Relaxed structures from a DFT study of the reaction Mo(CO)6* → Mo(CO)5* + CO* on Si-terminated tetragonal MoSi2(112) precovered with 15.7 Si per nm²

They can include metastable forms and reference structures, such as a clean host or a free molecule. Learned potentials proposed many of the starting structures, and made any amorphous part.

A slab (Mo32Si106), relaxed in rev-vdW-DF2 with the first 64 atoms held:
138
Lattice="12.8556 0 0 -0.0108 12.8556 0 0 0 30" pbc="T T F"
Si 0.033 0.033 6
Si 6.461 0.033 6
Si 3.244 3.247 6
Si 9.672 3.247 6
Si 0.028 6.461 6
Si 6.456 6.461 6
Si 3.239 9.675 6
Si 9.667 9.675 6
Si 4.03 0.817 6.673
Si 10.458 0.817 6.673
Si 0.814 4.031 6.673
Si 7.242 4.031 6.673
Si 4.025 7.245 6.673
Si 10.453 7.245 6.673
Si 0.808 10.459 6.673
Si 7.236 10.459 6.673
Mo 1.63 1.631 7.321
Mo 8.058 1.631 7.321
Mo 4.841 4.845 7.321
Mo 11.269 4.845 7.321
Mo 1.624 8.059 7.321
Mo 8.052 8.059 7.321
Mo 4.836 11.273 7.321
Mo 11.263 11.273 7.321
Si 5.657 2.445 7.968
Si 12.085 2.445 7.968
Si 2.44 5.659 7.968
Si 8.868 5.659 7.968
Si 5.652 8.873 7.968
Si 12.079 8.873 7.968
Si 2.435 12.087 7.968
Si 8.863 12.087 7.968
Si 0.015 0.015 8.641
Si 6.443 0.015 8.641
Si 3.226 3.229 8.641
Si 9.654 3.229 8.641
Si 0.01 6.443 8.641
Si 6.438 6.443 8.641
Si 3.221 9.657 8.641
Si 9.649 9.657 8.641
Mo 4.042 0.829 9.289
Mo 10.47 0.829 9.289
Mo 0.826 4.043 9.289
Mo 7.253 4.043 9.289
Mo 4.037 7.257 9.289
Mo 10.465 7.257 9.289
Mo 0.82 10.471 9.289
Mo 7.248 10.471 9.289
Si 1.642 1.643 9.937
Si 8.069 1.643 9.937
Si 4.853 4.857 9.937
Si 11.281 4.857 9.937
Si 1.636 8.071 9.937
Si 8.064 8.071 9.937
Si 4.847 11.285 9.937
Si 11.275 11.285 9.937
Si 5.639 2.427 10.609
Si 12.066 2.427 10.609
Si 2.422 5.641 10.609
Si 8.85 5.641 10.609
Si 5.633 8.855 10.609
Si 12.061 8.855 10.609
Si 2.417 12.069 10.609
Si 8.845 12.069 10.609
Mo 6.45 6.438 11.245
Mo 0.025 0.018 11.282
Mo 6.433 0.026 11.293
Mo 3.216 3.224 11.312
Mo 9.666 3.242 11.27
Mo 0.021 6.458 11.281
Mo 3.238 9.664 11.3
Mo 9.663 9.664 11.354
Si 7.307 4.002 11.813
Si 4.052 0.826 11.941
Si 10.478 0.854 11.899
Si 0.816 4.026 11.898
Si 4.042 7.269 11.887
Si 10.475 7.278 11.914
Si 0.866 10.449 11.872
Si 7.254 10.454 11.877
Si 1.585 1.592 12.545
Si 8.043 1.626 12.546
Si 4.712 4.865 12.465
Si 8.024 7.996 12.537
Si 1.62 8.021 12.562
Si 4.864 11.222 12.628
Si 11.183 11.333 12.569
Si 11.282 4.851 12.69
Mo 5.671 2.476 13.208
Mo 2.397 5.635 13.235
Mo 8.872 5.673 13.238
Mo 5.678 8.768 13.204
Mo 8.769 12.103 13.215
Mo 12.03 2.41 13.269
Mo 12.124 8.854 13.346
Mo 2.473 12.054 13.331
Si 9.615 3.284 13.821
Si 6.384 0.106 13.883
Si 6.547 4.976 13.91
Si 0.043 6.396 13.865
Si 3.293 9.576 13.852
Si 3.252 3.37 13.995
Si 9.609 9.814 14.043
Si 0.15 11.247 14.143
Si 4.537 6.714 14.341
Si 10.72 0.463 14.461
Si 10.638 6.994 14.494
Si 7.094 10.484 14.465
Si 3.711 1.097 14.557
Si 0.671 4.044 14.592
Si 0.708 0.792 14.72
Si 7.385 7.291 14.861
Si 7.554 2.468 15.054
Si 1.291 8.757 15.086
Si 8.312 0.304 15.597
Si 3.783 11.275 15.583
Si 5.206 3.331 15.7
Si 2.143 6.602 15.678
Si 4.997 9.074 15.71
Si 11.126 2.807 15.83
Si 9.411 4.748 15.844
Si 11.273 9.745 15.758
Si 8.672 8.858 16.19
Si 6.046 5.649 16.277
Si 5.831 12.404 16.257
Si 1.7 10.805 16.395
Si 11.865 12.045 16.376
Si 0.248 5.521 16.69
Si 10.897 6.441 16.765
Si 4.199 7.082 16.837
Si 10.207 0.829 16.941
Si 1.759 1.182 16.888
Si 4.244 1.379 16.878
Si 0.439 3.239 16.877
Si 6.767 10.25 16.854
Si 7.514 3.872 17.148
Si 10.468 8.577 17.758
Si 0.716 12.161 17.995
